Relaxed structures: In0.625Ga0.375As/In0.4375Al0.125Ga0.4375As on InP(001)

Each layer is strained to the substrate's lattice, and an alloy is one quasirandom cell.

A superlattice of the two layers (Al3As48Ga16In29), relaxed in r2SCAN:
96
Lattice="8.3226 0 0 0 8.3226 0 0 0 35.289" pbc="T T T"
In 0.025 4.181 0.824
Ga 4.132 4.178 0.766
In 0.03 8.296 0.768
In 4.135 8.298 0.765
As 6.119 4.186 2.191
As 2.203 4.163 2.269
As 6.243 8.303 2.289
As 2.083 8.318 2.368
In 6.201 2.116 3.779
In 6.201 6.209 3.822
In 2.127 2.113 3.879
In 2.128 6.207 3.885
As 8.287 2.19 5.339
As 8.297 6.134 5.355
As 4.206 2.077 5.46
As 4.196 6.245 5.477
Ga 4.21 0.003 6.81
In 8.274 0.004 6.788
Ga 4.201 4.158 6.799
Ga 8.275 4.158 6.784
As 2.075 4.159 8.048
As 2.185 0.001 8.146
As 6.237 4.16 8.226
As 6.136 0 8.326
In 2.119 2.112 9.642
Ga 6.202 2.11 9.641
In 2.119 6.209 9.643
Ga 6.202 6.212 9.643
As 8.222 2.065 11.012
As 8.221 6.257 11.019
As 4.263 2.179 11.143
As 4.264 6.145 11.149
In 8.285 4.157 12.546
In 4.211 0.004 12.616
In 8.272 0.004 12.602
Ga 4.221 4.158 12.582
As 2.178 4.159 13.941
As 2.075 0.005 14.112
As 6.162 4.147 14.06
As 6.247 0.015 14.231
In 2.099 2.144 15.602
In 2.099 6.182 15.591
In 6.232 2.144 15.724
In 6.232 6.183 15.671
As 0.048 2.202 17.222
As 4.119 2.177 17.245
As 0.027 6.121 17.179
As 4.141 6.153 17.202
Ga 4.132 4.185 18.638
In 0.035 8.304 18.624
Al 0.028 4.182 18.658
In 4.127 8.309 18.672
As 6.228 4.167 19.944
As 6.254 0.007 20.143
As 2.097 4.25 20.05
As 2.068 8.229 20.25
In 2.101 2.135 21.614
In 6.214 2.147 21.604
Ga 2.099 6.184 21.587
In 6.218 6.188 21.599
As 0.106 6.131 23.003
As 8.318 2.189 23.125
As 4.05 6.226 23.09
As 4.158 2.081 23.212
Ga 0.036 4.197 24.486
Ga 4.129 4.188 24.492
In 0.027 8.286 24.491
Ga 4.117 8.282 24.511
As 6.246 4.272 25.773
As 2.081 4.164 25.879
As 6.142 8.217 25.903
As 2.166 0.004 26.007
Ga 2.097 2.132 27.296
In 6.231 2.13 27.283
Ga 2.096 6.198 27.28
Al 6.228 6.196 27.27
As 4.163 6.129 28.622
As -0.001 6.155 28.601
As 0.11 2.163 28.724
As 4.056 2.187 28.744
Al 0.034 4.2 30.09
Ga 4.122 4.202 30.125
In 0.045 8.279 30.147
In 4.124 8.279 30.112
As 6.248 4.168 31.391
As 2.071 4.278 31.517
As 6.228 0.004 31.613
As 2.105 8.208 31.737
In 2.097 2.144 33.055
In 6.222 2.154 33.06
Ga 2.098 6.177 33.089
In 6.226 6.178 33.064
As 0.097 6.208 34.491
As 0.002 2.102 34.575
As 4.155 2.189 34.646
As 4.068 6.127 34.564
